Relaxed structures: P21/m TiS3(001) on P4mm BaTiO3(110)

4 cells of TiS3(001) on 3 of BaTiO3(110), with [010] along [1-11]; the film is strained by +1.9% and −1.5% in the plane and +0.0% along its normal. The learned potential PET-MAD placed the film on the substrate, for up to three pairs of terminations. DFT then relaxed up to 6 Å on each side of the interface, with the rest of the substrate held and the rest of the film rigid, and the same atoms of each slab alone.

The interface (21 Ba, 63 O, 72 S and 45 Ti atoms), relaxed in r2SCAN+rVV10:
201
Lattice="4.0379 5.6231 0 -8.0758 5.6231 0 0 0 60.48" pbc="T T F"
O -6.103 7.019 7.825
O -2.065 7.019 7.825
O 1.973 7.019 7.825
Ba -4.04 5.618 8.846
Ba -0.002 5.618 8.846
Ba -4.04 11.241 8.846
O -4.111 2.929 9.008
O -0.074 2.929 9.008
O -4.111 8.552 9.008
Ti -1.979 2.592 9.089
Ti -6.017 8.215 9.089
Ti -1.979 8.215 9.089
O -6.12 4.353 10.332
O -2.082 4.353 10.332
O 1.956 4.353 10.332
O -2.053 1.456 10.496
O -6.091 7.079 10.496
O -2.053 7.079 10.496
Ba 0.016 2.79 11.845
Ti -5.972 5.542 11.802
Ti -1.935 5.542 11.802
Ti 2.103 5.542 11.802
O -4.129 5.612 11.8
O -0.091 5.612 11.8
O 3.947 5.612 11.8
Ba -4.022 8.413 11.845
Ba 0.016 8.413 11.845
O -2.063 4.217 13.228
O 1.974 4.217 13.228
O -6.101 7.029 13.228
O -2.063 7.029 13.228
O 1.974 7.029 13.228
O -2.063 9.841 13.228
Ti -1.951 2.812 14.633
O -0.085 2.812 14.633
Ba -8.063 5.623 14.633
Ba -4.025 5.623 14.633
Ba 0.013 5.623 14.633
Ti -5.989 8.435 14.633
O -4.123 8.435 14.633
Ti -1.951 8.435 14.633
O -0.085 8.435 14.633
O -2.063 4.217 16.039
O 1.974 4.217 16.039
O -6.101 7.029 16.039
O -2.063 7.029 16.039
O 1.974 7.029 16.039
O -2.063 9.841 16.039
Ba -4.025 2.812 17.445
Ba 0.013 2.812 17.445
Ti -5.989 5.623 17.445
O -4.123 5.623 17.445
Ti -1.951 5.623 17.445
O -0.085 5.623 17.445
Ti 2.087 5.623 17.445
O 3.953 5.623 17.445
Ba -4.025 8.435 17.445
O -2.063 4.217 18.851
O 1.974 4.217 18.851
O -6.101 7.029 18.851
O -2.063 7.029 18.851
O 1.974 7.029 18.851
O -2.063 9.841 18.851
Ti -1.951 2.812 20.256
O -0.085 2.812 20.256
Ba -8.063 5.623 20.256
Ba -4.025 5.623 20.256
Ba 0.013 5.623 20.256
Ti -5.989 8.435 20.256
O -4.123 8.435 20.256
Ti -1.951 8.435 20.256
O -0.085 8.435 20.256
O -2.068 1.453 21.639
O -6.108 7.075 21.634
O -2.068 7.073 21.633
O -2.059 4.246 21.697
O 1.979 4.248 21.701
O -2.061 9.869 21.697
Ba -4.028 2.831 23.046
Ba 0.008 2.832 23.048
Ba -4.031 8.455 23.041
Ti -5.979 5.577 23.083
Ti -1.934 5.578 23.081
Ti 2.104 5.58 23.086
O -4.13 5.663 23.088
O -0.088 5.665 23.091
O 3.949 5.666 23.091
O -2.052 1.518 24.384
O -6.093 7.142 24.374
O -2.056 7.141 24.364
O -6.115 4.408 24.568
O -2.072 4.408 24.569
O 1.966 4.413 24.575
Ti -1.995 2.65 25.791
Ti -6.03 8.275 25.78
Ti -2.006 8.261 25.779
O -4.11 2.956 25.867
O -0.061 2.97 25.871
O -4.094 8.591 25.85
Ba -4.052 5.654 26.013
Ba -0.006 5.667 26.047
Ba -0.01 0.043 26.069
O -2.047 1.441 27.047
O -2.074 7.028 27.018
O -6.085 7.062 27.031
S 0.022 2.184 29.533
S -4.023 5.033 29.497
S -3.529 8.961 29.505
S -1.609 3.396 29.619
S 2.106 4.951 29.597
S 0.452 6.144 29.558
S -1.889 7.789 29.749
S -5.665 6.212 29.763
Ti -1.766 1.367 31.068
Ti -5.8 4.177 31.121
Ti 0.253 4.161 31.078
Ti -3.773 6.999 31.106
S -3.775 2.773 32.011
S -7.828 5.581 32.01
S -1.763 5.578 32.013
S -5.798 8.398 32.012
S -0.754 2.762 32.847
S 1.264 5.581 32.841
S -4.767 5.577 32.873
S -2.788 8.405 32.878
Ti -2.773 4.175 33.777
Ti -6.811 6.987 33.777
Ti -0.754 6.987 33.777
Ti -4.792 9.799 33.777
S -0.562 0.556 35.271
S -2.956 2.176 35.26
S -4.6 3.368 35.271
S 1.457 3.368 35.271
S -6.994 4.987 35.26
S -0.937 4.987 35.26
S -2.581 6.179 35.271
S -4.975 7.799 35.26
S -0.855 2.816 38.331
S -4.893 5.627 38.331
S 1.164 5.627 38.331
S -2.874 8.439 38.331
S -2.499 4.005 38.355
S -6.537 6.817 38.355
S -0.48 6.817 38.355
S -4.518 9.628 38.355
Ti -2.681 2 39.833
Ti -6.719 4.811 39.833
Ti -0.663 4.811 39.833
Ti -4.7 7.623 39.833
S -0.663 0.598 40.751
S -4.701 3.409 40.751
S 1.356 3.409 40.751
S -2.682 6.221 40.751
S -1.674 3.407 41.597
S -5.712 6.218 41.597
S 0.345 6.218 41.597
S -3.693 9.03 41.597
Ti 0.345 2.005 42.516
Ti -3.693 4.816 42.516
Ti 2.364 4.816 42.516
Ti -1.674 7.628 42.516
S -1.482 1.197 44.01
S -3.877 2.817 43.999
S -5.52 4.008 44.01
S 0.537 4.008 44.01
S -7.915 5.628 43.999
S -1.858 5.628 43.999
S -3.501 6.82 44.01
S -5.896 8.44 43.999
S 0.619 1.834 47.094
S -1.776 3.457 47.07
S -3.419 4.646 47.094
S 2.638 4.646 47.094
S -5.813 6.268 47.07
S 0.243 6.268 47.07
S -1.4 7.457 47.094
S -3.794 9.08 47.07
Ti -3.602 2.64 48.572
Ti -7.64 5.452 48.572
Ti -1.583 5.452 48.572
Ti -5.621 8.264 48.572
S -1.582 1.235 49.492
S -5.62 4.047 49.492
S 0.437 4.047 49.492
S -3.601 6.858 49.492
S -2.593 4.047 50.322
S -6.631 6.858 50.322
S -0.575 6.858 50.322
S -4.612 9.67 50.322
Ti -0.577 2.645 51.243
Ti -4.614 5.457 51.243
Ti 1.442 5.457 51.243
Ti -2.596 8.268 51.243
S -0.768 0.645 52.729
S -2.409 1.834 52.723
S -4.805 3.457 52.729
S 1.251 3.457 52.729
S -6.447 4.646 52.723
S -0.39 4.646 52.723
S -2.786 6.268 52.729
S -4.428 7.457 52.723

The strained slab of P21/m TiS3(001) alone (72 S and 24 Ti atoms), relaxed in r2SCAN+rVV10:
96
Lattice="4.0379 5.6231 0 -8.0758 5.6231 0 0 0 38.4" pbc="T T F"
S 0.089 2.182 7.625
S -1.56 3.374 7.633
S -3.948 4.993 7.626
S 2.108 4.994 7.626
S -5.596 6.185 7.632
S 0.46 6.185 7.632
S -1.929 7.804 7.627
S -3.576 8.996 7.631
Ti -1.742 1.37 9.119
Ti -5.779 4.181 9.119
Ti 0.277 4.181 9.119
Ti -3.761 6.993 9.119
S -3.762 2.776 10.037
S -7.799 5.587 10.037
S -1.742 5.587 10.037
S -5.78 8.399 10.037
S -0.731 2.775 10.885
S -4.769 5.587 10.886
S 1.288 5.587 10.886
S -2.75 8.398 10.885
Ti -2.752 4.18 11.802
Ti -6.789 6.992 11.802
Ti -0.733 6.992 11.802
Ti -4.771 9.803 11.802
S -0.541 0.561 13.297
S -2.935 2.18 13.285
S -4.579 3.372 13.297
S 1.478 3.372 13.297
S -6.973 4.992 13.285
S -0.916 4.992 13.285
S -2.56 6.184 13.297
S -4.954 7.804 13.285
S -0.834 2.82 16.357
S -2.478 4.01 16.38
S -4.872 5.632 16.357
S 1.185 5.632 16.357
S -6.515 6.821 16.38
S -0.459 6.821 16.38
S -2.853 8.444 16.357
S -4.497 9.633 16.38
Ti -2.66 2.004 17.858
Ti -6.698 4.816 17.858
Ti -0.641 4.816 17.858
Ti -4.679 7.628 17.858
S -0.642 0.603 18.777
S -4.68 3.414 18.777
S 1.377 3.414 18.777
S -2.661 6.226 18.777
S -1.653 3.411 19.622
S -5.691 6.223 19.622
S 0.366 6.223 19.622
S -3.672 9.034 19.622
Ti 0.366 2.009 20.541
Ti -3.672 4.821 20.541
Ti 2.385 4.821 20.541
Ti -1.653 7.632 20.541
S -1.461 1.202 22.036
S -3.856 2.821 22.024
S -5.499 4.013 22.036
S 0.558 4.013 22.036
S -7.894 5.633 22.024
S -1.837 5.633 22.024
S -3.48 6.825 22.036
S -5.875 8.444 22.024
S 0.64 1.839 25.119
S -1.754 3.461 25.096
S -3.398 4.651 25.119
S 2.659 4.651 25.119
S -5.792 6.273 25.096
S 0.265 6.273 25.096
S -1.379 7.462 25.119
S -3.773 9.084 25.096
Ti -3.581 2.645 26.597
Ti -7.619 5.457 26.597
Ti -1.562 5.457 26.597
Ti -5.6 8.268 26.597
S -1.561 1.24 27.518
S -5.599 4.051 27.518
S 0.458 4.051 27.518
S -3.58 6.863 27.518
S -2.572 4.051 28.347
S -6.61 6.863 28.347
S -0.553 6.863 28.347
S -4.591 9.675 28.347
Ti -0.555 2.65 29.269
Ti -4.593 5.461 29.269
Ti 1.464 5.461 29.269
Ti -2.574 8.273 29.269
S -2.388 1.839 30.749
S -6.426 4.65 30.749
S -0.369 4.65 30.749
S -4.407 7.462 30.749
S -0.746 0.65 30.754
S -4.784 3.461 30.754
S 1.273 3.461 30.754
S -2.765 6.273 30.754
